Relaxed structures from a DFT study of interstitial H in amorphous In-Ga-Zn oxide (In:Ga:Zn = 3:1:1)

They can include metastable forms and reference structures, such as a clean host or a free molecule. Learned potentials proposed many of the starting structures, and made any amorphous part.

A periodic cell (Ga14HIn42O98Zn14, charge +1), relaxed in r2SCAN:
169
Lattice="13.011 0 0 0 13.011 0 0 0 13.011" pbc="T T T"
Zn 1.08 8.161 0.136
O 5.125 9.804 0.295
In 6.143 0.836 0.472
In 1.341 2.855 0.452
O 12.57 9.397 0.494
O 2.587 4.636 0.69
In 8.885 11.357 0.791
In 11.158 3.379 0.864
Zn 6.636 8.69 0.924
Ga 3.636 10.856 0.909
O 12.824 0.3 1.038
In 4.366 3.52 1.034
O 6.179 5.07 1.096
In 0.25 11.302 1.243
In 7.589 3.479 1.336
Zn 10.935 8.695 1.3
O 10.068 1.65 1.55
O 9.442 4.576 1.516
O 2.231 11.877 1.544
O 4.862 12.366 1.606
O 8.112 9.621 1.719
O 7.692 12.851 1.727
O 10.739 11.369 1.793
O 5.835 2.347 1.871
O 12.948 3.228 1.91
O 1.381 7.556 1.953
O 2.666 2.242 2.074
Zn 11.316 0.314 2.173
In 2.183 5.777 2.404
O 3.428 9.684 2.524
O 5.93 7.729 2.557
In 3.193 0.301 2.701
Ga 5.775 5.907 2.725
O 4.093 5.064 2.916
Zn 8.838 1.148 2.951
O 10.557 8.702 3.137
O 0.13 10.476 3.196
O 7.988 3.075 3.303
In 6.294 12.218 3.267
Ga 4.848 8.989 3.378
In 1.67 9.061 3.483
In 1.124 2.63 3.646
In 8.139 8.869 3.723
In 10.951 10.686 3.777
In 9.715 4.191 3.885
O 11.423 5.319 3.873
O 6.136 10.225 3.895
O 1.504 4.648 3.959
O 8.711 6.777 4.016
O 11.748 12.779 4.03
Zn 10.64 7.082 4.129
O 4.691 0.228 4.204
O 1.659 0.536 4.26
O 6.141 5.338 4.432
O 8.972 10.673 4.444
O 7.78 0.254 4.453
O 9.965 2.144 4.528
O 1.475 7.413 4.808
In 4.375 4.298 4.934
In 0.516 11.854 4.897
In 0.123 5.724 5.081
O 4.284 8.523 5.07
In 7.728 2.244 5.225
O 3.132 2.616 5.243
O 1.62 10.155 5.446
O 0 2.521 5.52
In 11.344 1.087 5.636
Ga 4.456 1.288 5.643
In 7.586 6.184 5.711
Ga 8.358 11.836 5.721
O 8.575 4.222 5.764
O 11.834 7.352 5.752
O 7.243 8.377 5.758
O 11.802 10.608 5.811
O 5.72 2.642 5.958
In 5.622 9.808 6.105
In 2.958 7.525 6.326
In 1.665 1.381 6.407
In 0.063 8.973 6.351
O 6.623 11.679 6.36
O 3.68 5.493 6.501
O 9.878 12.7 6.481
H 3.043 10.532 6.553
O 0.125 12.988 6.793
O 0.704 5.201 7.006
O 3.515 0.535 7.05
O 10.915 4.792 7.087
O 3.844 10.659 7.116
O 8.066 2.017 7.308
Ga 9.469 3.648 7.331
O 8.929 10.529 7.344
Ga 10.711 10.953 7.311
O 8.951 6.773 7.368
O 10.801 2.202 7.497
In 12.512 3.549 7.519
O 6.553 5.394 7.47
In 11.037 6.756 7.603
O 1.423 8.116 7.638
In 8.209 8.693 7.701
In 2.472 4.498 7.914
O 4.337 7.565 7.936
O 11.37 9.087 7.905
In 6.454 3.28 7.965
O 1.432 2.678 8.081
O 6.289 9.486 8.216
In 9.476 0.739 8.339
Ga 4.944 5.856 8.297
Zn 6.75 11.429 8.268
Ga 3.62 12.147 8.292
O 4.512 4.046 8.719
Zn 0.037 12.595 8.758
O 8.503 4.061 8.884
O 11.023 11.989 8.868
O 1.984 11.955 9.178
In 7.929 6.004 9.285
Ga 5.093 8.516 9.326
O 5.191 12.14 9.312
O 8.044 12.472 9.28
O 12.368 3.757 9.634
O 2.501 5.806 9.559
O 11.874 6.909 9.562
In 1.633 7.731 9.648
O 8.641 7.919 9.685
Ga 11.704 8.769 9.67
O 5.883 6.606 9.827
O 6.343 2.423 9.936
Zn 6.494 0.52 10.029
O 3.323 1.782 10.1
O 12.749 0.896 10.161
In 1.294 2.341 10.199
O 3.285 8.959 10.205
O 9.499 1.679 10.277
O 0.342 9.364 10.302
Zn 11.279 2.355 10.353
In 9.508 11.614 10.526
Ga 4.66 2.895 10.664
Zn 8.158 3.118 10.781
O 10.559 9.738 10.775
In 2.024 10.763 10.929
In 12.576 5.37 10.985
O 5.703 9.078 10.96
O 7.978 5.084 11.372
O 1.195 3.978 11.57
In 8.706 8.629 11.601
In 5.801 11.034 11.552
Zn 3.334 0.577 11.736
O 4.621 4.419 11.696
In 2.753 5.498 11.694
O 1.034 6.854 11.655
Zn 12.093 10.211 11.831
O 6.637 12.838 11.799
O 8.065 10.559 11.873
O 3.713 11.724 11.945
In 6.028 6.004 11.974
Ga 4.065 8.71 12.029
O 0.312 11.67 11.955
O 1.525 1.284 12.147
Ga 12.793 0.484 12.16
O 11.584 2.007 12.281
O 10.098 12.407 12.31
O 11.13 4.901 12.376
O 4.153 6.95 12.439
Zn 9.599 1.242 12.519
O 4.559 1.936 12.473
O 7.938 2.312 12.653
O 2.479 9.532 12.732
O 7.449 7.347 12.766
O 10.195 7.767 12.823
In 9.322 5.899 12.874

A periodic cell (Ga14HIn42O98Zn14, charge +1), relaxed in HSE06:
169
Lattice="13.011 0 0 0 13.011 0 0 0 13.011" pbc="T T T"
Zn 1.093 8.156 0.135
O 5.121 9.802 0.305
In 6.15 0.839 0.479
In 1.364 2.882 0.455
O 12.584 9.405 0.482
O 2.623 4.639 0.695
In 11.161 3.356 0.84
In 8.868 11.34 0.807
Zn 6.637 8.667 0.942
Ga 3.639 10.856 0.914
O 12.813 0.25 1.019
In 4.379 3.515 1.053
O 6.169 5.06 1.109
In 0.286 11.287 1.23
In 7.598 3.489 1.345
Zn 10.961 8.676 1.293
O 9.453 4.56 1.484
O 2.246 11.891 1.533
O 10.081 1.643 1.567
O 4.86 12.379 1.612
O 8.098 9.617 1.746
O 7.674 12.835 1.732
O 10.701 11.365 1.814
O 5.856 2.353 1.863
O 12.94 3.181 1.885
O 1.412 7.553 1.953
O 2.667 2.245 2.078
Zn 11.321 0.284 2.166
In 2.202 5.779 2.405
O 5.867 7.723 2.55
O 3.413 9.702 2.545
In 3.186 0.308 2.7
Ga 5.76 5.907 2.73
Zn 8.82 1.131 2.942
O 4.087 5.061 2.951
O 10.64 8.7 3.135
O 0.153 10.493 3.184
O 8.02 3.065 3.304
In 6.274 12.229 3.273
Ga 4.831 9 3.391
In 1.659 9.057 3.488
In 1.112 2.629 3.638
In 8.117 8.912 3.752
In 10.969 10.675 3.776
In 9.765 4.11 3.906
O 1.43 4.65 3.898
O 11.392 5.314 3.915
O 6.127 10.234 3.894
O 8.689 6.875 4.035
O 11.754 12.768 4.044
Zn 10.621 7.088 4.137
O 4.681 0.249 4.195
O 1.657 0.546 4.255
O 6.161 5.338 4.426
O 7.762 0.252 4.459
O 8.998 10.669 4.463
O 9.961 2.101 4.553
O 1.493 7.405 4.793
In 0.519 11.86 4.898
In 4.409 4.304 4.957
In 0.128 5.74 5.073
O 4.277 8.543 5.085
In 7.738 2.24 5.229
O 3.139 2.645 5.243
O 1.593 10.152 5.446
O 13.004 2.511 5.512
Ga 4.443 1.307 5.634
In 11.352 1.065 5.653
In 7.602 6.193 5.7
Ga 8.363 11.835 5.721
O 8.605 4.226 5.753
O 11.848 7.348 5.768
O 7.215 8.387 5.783
O 11.801 10.608 5.822
O 5.731 2.639 5.955
In 5.616 9.814 6.113
In 2.955 7.531 6.321
In 1.659 1.404 6.399
In 0.054 8.981 6.366
O 6.635 11.659 6.358
O 3.669 5.507 6.481
H 3.034 10.539 6.528
O 9.868 12.7 6.498
O 0.137 12.998 6.788
O 3.496 0.548 7.028
O 0.706 5.17 6.971
O 3.833 10.68 7.084
O 10.908 4.792 7.168
O 8.068 2.033 7.308
Ga 9.463 3.645 7.342
Ga 10.706 10.949 7.319
O 6.559 5.399 7.442
O 8.947 6.794 7.368
O 8.932 10.515 7.354
O 10.803 2.2 7.497
In 12.512 3.55 7.527
In 11.026 6.765 7.601
O 1.417 8.103 7.627
In 8.186 8.697 7.705
In 2.473 4.513 7.901
O 11.38 9.086 7.911
In 6.453 3.292 7.966
O 4.307 7.554 7.957
O 1.44 2.694 8.077
O 6.272 9.485 8.22
In 9.47 0.742 8.343
Ga 4.964 5.863 8.275
Zn 6.744 11.433 8.269
Ga 3.614 12.158 8.267
O 4.515 4.069 8.68
Zn 0.047 12.598 8.757
O 8.467 4.073 8.875
O 11.017 11.988 8.872
O 1.994 11.941 9.168
In 7.931 6.012 9.278
Ga 5.083 8.516 9.326
O 5.183 12.169 9.269
O 8.054 12.467 9.291
O 12.401 3.745 9.645
O 2.443 5.787 9.56
O 11.856 6.902 9.561
In 1.64 7.73 9.636
O 8.623 7.922 9.686
Ga 11.705 8.758 9.671
O 5.899 6.61 9.81
O 6.332 2.421 9.927
Zn 6.479 0.509 10.027
O 3.316 1.81 10.123
O 12.785 0.902 10.165
In 1.3 2.367 10.201
O 3.27 8.955 10.203
O 9.503 1.7 10.256
O 0.347 9.348 10.291
Zn 11.297 2.337 10.353
In 9.5 11.593 10.529
Ga 4.671 2.887 10.69
Zn 8.151 3.116 10.781
O 10.566 9.733 10.777
In 2.042 10.76 10.916
In 12.593 5.369 10.975
O 5.67 9.099 10.957
O 7.99 5.097 11.368
O 1.206 3.986 11.587
O 1.039 6.848 11.65
In 8.703 8.613 11.602
In 5.806 11.023 11.597
O 4.628 4.434 11.672
In 2.759 5.498 11.684
Zn 3.332 0.585 11.752
Zn 12.121 10.211 11.812
O 6.602 12.836 11.804
O 8.058 10.533 11.884
O 0.339 11.67 11.932
O 3.718 11.724 11.936
In 6.03 6.007 11.96
Ga 4.059 8.713 12.027
Ga 12.823 0.484 12.158
O 1.529 1.31 12.164
O 11.572 1.976 12.279
O 10.037 12.388 12.313
O 11.158 4.893 12.368
O 4.156 6.95 12.403
Zn 9.596 1.23 12.528
O 4.569 1.949 12.488
O 7.943 2.318 12.667
O 2.487 9.539 12.729
O 7.433 7.347 12.752
O 10.17 7.752 12.833
In 9.346 5.877 12.853

A periodic cell (Ga14HIn42O98Zn14, charge +1), relaxed in r2SCAN:
169
Lattice="13.011 0 0 0 13.011 0 0 0 13.011" pbc="T T T"
Zn 1.034 8.175 0.122
O 5.102 9.786 0.154
In 6.105 0.843 0.463
In 1.286 2.933 0.484
O 12.529 9.42 0.471
In 8.79 11.389 0.744
In 11.097 3.304 0.843
O 2.543 4.704 0.752
Ga 3.613 10.799 0.847
Zn 6.554 8.704 0.888
O 12.793 0.282 1.033
In 4.314 3.541 1.02
O 6.196 5.104 1.125
In 0.247 11.291 1.206
Zn 10.838 8.905 1.321
In 7.553 3.476 1.35
O 10.025 1.581 1.522
O 9.449 4.538 1.564
O 2.223 11.797 1.574
O 4.839 12.34 1.579
O 8.038 9.652 1.673
O 10.668 11.253 1.743
O 7.658 12.88 1.728
O 5.777 2.367 1.853
O 1.25 7.554 1.931
O 12.863 3.271 1.957
Zn 11.266 0.249 2.133
O 2.619 2.225 2.054
In 2.24 5.892 2.503
O 3.437 9.588 2.48
O 5.983 7.753 2.597
In 3.181 0.279 2.659
Ga 5.786 5.923 2.756
O 4.112 5.072 2.942
Zn 8.827 1.205 2.977
H 12.117 4.854 3.07
O 10.367 8.711 3.189
O 0.049 10.466 3.157
In 6.281 12.267 3.249
O 7.915 3.053 3.322
Ga 4.856 9.001 3.405
In 1.623 9.051 3.427
In 1.145 2.582 3.664
In 8.109 9.029 3.675
O 11.631 5.241 3.825
In 10.918 10.719 3.779
In 9.585 4.279 3.909
O 1.463 4.599 3.896
O 6.127 10.279 3.89
O 11.714 12.785 4.005
O 8.983 6.316 4.1
O 4.681 0.26 4.168
O 1.657 0.499 4.24
Zn 10.719 7.114 4.16
O 8.932 10.829 4.377
O 7.762 0.318 4.454
O 9.993 2.244 4.496
O 6.165 5.354 4.454
O 1.817 7.256 4.591
In 0.509 11.84 4.865
In 4.384 4.301 4.97
O 4.41 8.565 5.132
In 0.378 5.782 5.171
In 7.666 2.259 5.266
O 3.109 2.59 5.252
O 1.522 10.054 5.349
O 0.023 2.502 5.541
In 11.334 1.132 5.599
Ga 4.44 1.269 5.644
O 7.426 8.36 5.594
In 7.621 6.168 5.737
O 11.975 7.336 5.671
Ga 8.335 11.92 5.718
O 11.76 10.642 5.814
O 8.491 4.157 5.851
O 5.667 2.654 6.001
In 5.702 9.871 6.105
In 3.036 7.592 6.33
In 1.675 1.349 6.444
O 3.574 5.511 6.423
In 0.013 9.065 6.437
O 6.596 11.778 6.354
O 9.869 12.765 6.469
O 0.114 12.966 6.771
O 3.508 0.391 6.991
O 10.936 4.761 6.951
O 0.679 5.235 7.112
Ga 9.485 3.642 7.34
O 8.92 10.563 7.261
Ga 10.673 11.052 7.28
O 8.011 1.996 7.357
O 9.023 6.755 7.357
O 10.798 2.205 7.511
In 12.528 3.535 7.515
O 6.548 5.453 7.483
In 11.122 6.697 7.542
O 1.38 8.042 7.558
O 4.065 10.382 7.617
In 8.335 8.681 7.679
In 2.523 4.551 7.949
O 11.277 9.027 7.857
In 6.458 3.356 7.993
O 4.311 7.554 8.039
O 1.459 2.706 8.077
O 6.452 9.459 8.102
Zn 6.735 11.436 8.268
Ga 3.636 12.066 8.307
In 9.455 0.766 8.354
Ga 5.069 5.964 8.518
Zn 0.035 12.609 8.749
O 4.52 4.143 8.77
O 8.565 4.066 8.908
Ga 4.658 9.145 8.933
O 11.006 12.001 8.864
O 1.966 12.007 9.171
O 8.037 12.483 9.266
In 8.062 6.004 9.361
O 5.225 12.218 9.359
O 11.922 6.893 9.518
O 12.341 3.764 9.63
O 2.393 5.807 9.615
In 1.446 7.697 9.613
Ga 11.547 8.737 9.649
O 8.843 7.905 9.684
Zn 6.524 0.582 10.048
O 6.343 2.489 9.969
O 6.104 6.37 9.983
O 12.752 0.919 10.147
O 3.306 1.838 10.103
O 3.006 9.034 10.122
In 1.284 2.382 10.204
O 0.193 9.382 10.228
O 9.476 1.682 10.302
Zn 11.265 2.345 10.336
In 9.451 11.604 10.518
O 5.436 9.247 10.626
Ga 4.651 2.921 10.704
Zn 8.168 3.151 10.822
O 10.496 9.756 10.785
In 1.944 10.782 10.898
In 12.561 5.359 11.005
O 8.099 5.065 11.481
In 5.75 11.088 11.473
O 1.169 4 11.602
In 8.686 8.617 11.607
Zn 3.285 0.595 11.719
In 2.716 5.546 11.734
O 0.965 6.874 11.666
O 4.569 4.407 11.804
Ga 4.008 8.728 11.836
Zn 12.072 10.202 11.789
O 7.984 10.533 11.825
O 6.676 12.849 11.81
O 0.273 11.687 11.933
O 3.65 11.745 11.925
In 6.04 5.966 12.033
Ga 12.792 0.505 12.153
O 1.494 1.338 12.177
O 11.551 1.984 12.264
O 4.147 6.998 12.348
O 10.032 12.392 12.302
O 11.164 4.912 12.446
Zn 9.534 1.222 12.483
O 4.532 1.916 12.467
O 7.901 2.312 12.674
O 2.453 9.527 12.698
O 7.406 7.386 12.755
O 10.153 7.818 12.902
In 9.37 5.92 12.956

A periodic cell (Ga14HIn42O98Zn14, charge +1), relaxed in HSE06:
169
Lattice="13.011 0 0 0 13.011 0 0 0 13.011" pbc="T T T"
Zn 1.043 8.167 0.127
O 5.092 9.796 0.149
In 6.104 0.844 0.47
In 1.309 2.947 0.489
O 12.532 9.415 0.473
O 2.577 4.7 0.748
In 8.761 11.381 0.747
In 11.11 3.281 0.842
Ga 3.614 10.804 0.848
Zn 6.539 8.694 0.899
O 12.776 0.221 1.014
In 4.333 3.543 1.01
O 6.186 5.101 1.128
In 0.281 11.265 1.192
Zn 10.816 8.938 1.327
In 7.559 3.49 1.35
O 10.036 1.567 1.535
O 9.463 4.519 1.539
O 2.232 11.814 1.556
O 4.833 12.359 1.587
O 8.013 9.654 1.691
O 10.627 11.209 1.749
O 7.639 12.869 1.734
O 5.792 2.38 1.832
O 12.872 3.235 1.939
O 1.302 7.557 1.94
Zn 11.261 0.206 2.118
O 2.619 2.225 2.061
In 2.248 5.878 2.494
O 3.429 9.625 2.509
O 5.911 7.748 2.581
In 3.17 0.283 2.661
Ga 5.765 5.925 2.756
Zn 8.811 1.209 2.974
O 4.101 5.07 2.969
H 12.132 4.839 3.103
O 0.059 10.472 3.148
O 10.359 8.716 3.213
O 7.923 3.056 3.318
In 6.26 12.283 3.256
Ga 4.846 9.015 3.42
In 1.626 9.054 3.439
In 1.154 2.589 3.668
In 8.116 9.09 3.69
O 11.626 5.222 3.839
In 10.934 10.714 3.785
In 9.592 4.258 3.914
O 1.403 4.615 3.854
O 6.12 10.295 3.895
O 11.71 12.774 4.013
O 9.003 6.269 4.112
O 4.667 0.277 4.164
O 1.651 0.505 4.237
Zn 10.715 7.105 4.16
O 6.169 5.365 4.447
O 8.956 10.86 4.382
O 7.739 0.33 4.461
O 9.984 2.235 4.506
O 1.808 7.274 4.612
In 0.505 11.849 4.869
In 4.409 4.311 4.989
O 4.405 8.587 5.149
In 0.387 5.796 5.173
In 7.674 2.265 5.271
O 3.107 2.613 5.252
O 1.491 10.062 5.346
O 0.02 2.492 5.538
In 11.331 1.134 5.597
Ga 4.427 1.288 5.636
O 7.441 8.359 5.567
In 7.635 6.162 5.724
O 11.975 7.327 5.681
Ga 8.337 11.937 5.716
O 11.761 10.636 5.825
O 8.504 4.148 5.857
O 5.67 2.657 5.994
In 5.709 9.876 6.106
In 3.04 7.591 6.334
In 1.67 1.361 6.443
O 3.559 5.515 6.411
In 0.011 9.055 6.438
O 6.611 11.762 6.355
O 9.864 12.773 6.481
O 0.126 12.972 6.766
O 3.501 0.406 6.982
O 10.932 4.765 7.027
O 0.689 5.207 7.086
O 8.931 10.548 7.256
Ga 10.669 11.062 7.277
O 8.005 2.002 7.361
Ga 9.482 3.639 7.355
O 6.545 5.449 7.449
O 9.011 6.769 7.358
O 10.798 2.204 7.509
In 12.529 3.535 7.523
In 11.106 6.71 7.545
O 1.385 8.044 7.557
O 4.08 10.394 7.614
In 8.328 8.683 7.674
In 2.524 4.557 7.943
O 11.291 9.002 7.859
In 6.46 3.366 7.992
O 1.463 2.714 8.075
O 4.301 7.547 8.052
O 6.451 9.449 8.086
Zn 6.736 11.434 8.27
Ga 3.641 12.075 8.296
In 9.449 0.771 8.358
Ga 5.088 5.965 8.499
O 4.521 4.159 8.742
Zn 0.045 12.611 8.746
O 8.536 4.077 8.903
Ga 4.652 9.15 8.924
O 11.004 11.995 8.864
O 1.979 11.995 9.164
O 5.229 12.229 9.343
O 8.055 12.473 9.275
In 8.076 6.01 9.367
O 11.889 6.874 9.528
O 12.373 3.748 9.642
O 2.351 5.793 9.611
In 1.462 7.699 9.608
Ga 11.552 8.722 9.648
O 8.819 7.913 9.684
O 6.333 2.488 9.959
O 6.123 6.341 9.969
Zn 6.533 0.576 10.052
O 3.294 1.866 10.122
O 3.001 9.039 10.118
O 12.78 0.918 10.154
In 1.283 2.399 10.208
O 0.197 9.356 10.222
O 9.481 1.7 10.285
Zn 11.282 2.327 10.343
In 9.453 11.579 10.523
O 5.417 9.274 10.615
Ga 4.658 2.917 10.717
Zn 8.165 3.158 10.823
O 10.503 9.743 10.786
In 1.958 10.785 10.89
In 12.583 5.355 10.998
O 8.128 5.088 11.483
In 5.737 11.091 11.48
O 1.185 4.004 11.613
In 8.672 8.604 11.608
Zn 3.278 0.608 11.73
In 2.724 5.544 11.719
O 0.975 6.866 11.662
O 4.58 4.413 11.794
Ga 4.004 8.738 11.829
Zn 12.097 10.182 11.777
O 7.981 10.517 11.826
O 6.647 12.846 11.819
O 0.29 11.677 11.911
O 3.647 11.751 11.915
In 6.041 5.975 12.021
Ga 12.811 0.496 12.153
O 1.49 1.354 12.193
O 11.543 1.957 12.269
O 4.146 7 12.301
O 9.98 12.38 12.305
Zn 9.535 1.218 12.487
O 4.541 1.924 12.473
O 11.205 4.901 12.451
O 7.91 2.327 12.681
O 7.368 7.404 12.731
O 2.455 9.533 12.693
In 9.418 5.898 12.942
O 10.11 7.816 12.929

A periodic cell (Ga14HIn42O98Zn14, charge -1), relaxed in r2SCAN:
169
Lattice="13.011 0 0 0 13.011 0 0 0 13.011" pbc="T T T"
Zn 1.022 8.194 0.182
O 5.141 9.761 0.172
In 6.156 0.782 0.473
In 1.367 2.88 0.529
O 12.485 9.42 0.499
O 2.678 4.682 0.843
In 8.883 11.414 0.757
In 11.189 3.369 0.947
Zn 6.666 8.774 0.896
Ga 3.643 10.754 0.92
In 4.383 3.422 1.041
O 12.824 0.301 1.059
O 6.091 5.072 1.185
Zn 10.813 8.8 1.333
In 0.203 11.294 1.253
In 7.581 3.499 1.367
O 9.456 4.556 1.537
O 10.067 1.633 1.573
O 8.242 9.639 1.599
O 2.213 11.776 1.558
O 4.854 12.308 1.595
O 5.891 2.29 1.848
O 10.742 11.364 1.791
O 7.685 12.838 1.75
O 12.972 3.171 1.995
O 1.173 7.599 2.002
O 2.685 2.158 2.068
Zn 11.324 0.319 2.206
In 2.319 5.985 2.467
O 3.498 9.654 2.548
In 3.173 0.206 2.703
Ga 5.806 6.073 2.747
O 6.437 7.843 2.674
O 4.124 6.839 2.891
Zn 8.825 1.198 2.983
H 4.217 4.074 3.102
O 10.398 8.687 3.195
O 0.06 10.467 3.193
O 7.976 3.094 3.334
In 6.283 12.17 3.279
Ga 4.813 8.675 3.368
In 1.679 9.095 3.462
In 1.234 2.642 3.709
In 8.106 8.92 3.656
In 10.918 10.694 3.79
In 9.662 4.315 3.943
O 1.71 4.673 3.943
O 11.538 5.279 3.865
O 6.083 10.181 3.868
O 8.873 6.381 4.063
Zn 10.706 7.044 4.123
O 11.723 12.785 4.054
O 4.692 0.227 4.19
O 1.654 0.501 4.255
O 6.086 5.359 4.408
O 8.917 10.76 4.371
O 7.765 0.293 4.453
O 9.969 2.216 4.555
O 1.52 7.425 4.806
In 4.324 4.263 4.911
In 0.498 11.849 4.901
In 0.224 5.714 5.036
O 4.358 8.538 5.17
In 7.704 2.257 5.257
O 3.083 2.536 5.347
O 1.579 10.141 5.379
O 0.038 2.519 5.545
In 11.346 1.134 5.629
O 7.388 8.343 5.65
Ga 4.447 1.232 5.67
In 7.569 6.151 5.708
O 11.874 7.338 5.735
Ga 8.358 11.878 5.714
O 11.785 10.593 5.813
O 8.515 4.174 5.865
O 5.683 2.614 6.008
In 5.682 9.854 6.043
In 3 7.53 6.348
In 0.091 8.963 6.317
O 6.608 11.748 6.339
O 3.638 5.479 6.438
In 1.672 1.331 6.479
O 9.886 12.725 6.471
O 0.099 12.98 6.813
O 3.511 0.36 7.024
O 0.705 5.197 6.991
O 10.917 4.764 7.144
O 8.934 10.533 7.271
Ga 10.709 10.96 7.303
O 8.048 1.996 7.355
Ga 9.473 3.62 7.374
O 8.981 6.73 7.38
O 10.825 2.194 7.535
In 12.543 3.55 7.535
O 6.533 5.418 7.466
In 11.081 6.741 7.575
O 1.397 8.075 7.627
O 4.043 10.363 7.632
In 8.285 8.661 7.665
In 2.506 4.548 7.922
O 11.311 9.059 7.896
In 6.454 3.33 7.978
O 1.459 2.696 8.109
O 4.252 7.506 8.103
O 6.414 9.45 8.093
In 9.484 0.732 8.341
Zn 6.722 11.412 8.252
Ga 3.62 12.031 8.327
Ga 5.072 5.932 8.506
O 4.501 4.119 8.794
Zn 0.028 12.599 8.785
O 8.522 4.038 8.933
Ga 4.647 9.125 8.933
O 11.011 11.983 8.869
O 1.958 11.998 9.212
O 8.034 12.473 9.246
In 8.062 5.992 9.356
O 5.225 12.196 9.363
O 2.259 5.723 9.647
O 11.935 6.904 9.555
O 12.413 3.742 9.683
In 1.459 7.689 9.652
O 8.817 7.903 9.689
Ga 11.586 8.755 9.674
Zn 6.522 0.56 10.03
O 6.343 2.463 9.954
O 6.106 6.327 9.981
O 3.308 1.824 10.12
O 12.755 0.912 10.188
In 1.289 2.392 10.237
O 3.011 9.032 10.158
O 9.505 1.662 10.291
O 0.214 9.375 10.308
Zn 11.281 2.345 10.371
In 9.448 11.615 10.52
O 5.444 9.227 10.628
Ga 4.654 2.924 10.674
Zn 8.175 3.116 10.824
O 10.5 9.766 10.793
In 1.947 10.774 10.949
In 12.624 5.364 11.028
O 8.099 5.045 11.49
In 5.761 11.068 11.471
In 8.695 8.618 11.609
Zn 3.314 0.572 11.724
O 1.214 3.985 11.695
O 1.007 6.872 11.73
O 4.592 4.383 11.797
In 2.744 5.52 11.772
Zn 12.054 10.217 11.824
O 7.999 10.54 11.803
O 6.689 12.834 11.791
Ga 4.025 8.723 11.854
O 3.676 11.723 11.926
In 6.049 5.954 12.046
O 0.271 11.686 11.97
Ga 12.804 0.512 12.188
O 1.524 1.314 12.18
O 11.574 2.019 12.314
O 4.165 6.981 12.315
O 10.064 12.418 12.292
Zn 9.61 1.267 12.542
O 4.573 1.887 12.474
O 11.229 4.912 12.47
O 7.946 2.314 12.683
O 2.48 9.507 12.742
O 7.415 7.376 12.755
O 10.19 7.781 12.843
In 9.408 5.893 12.92
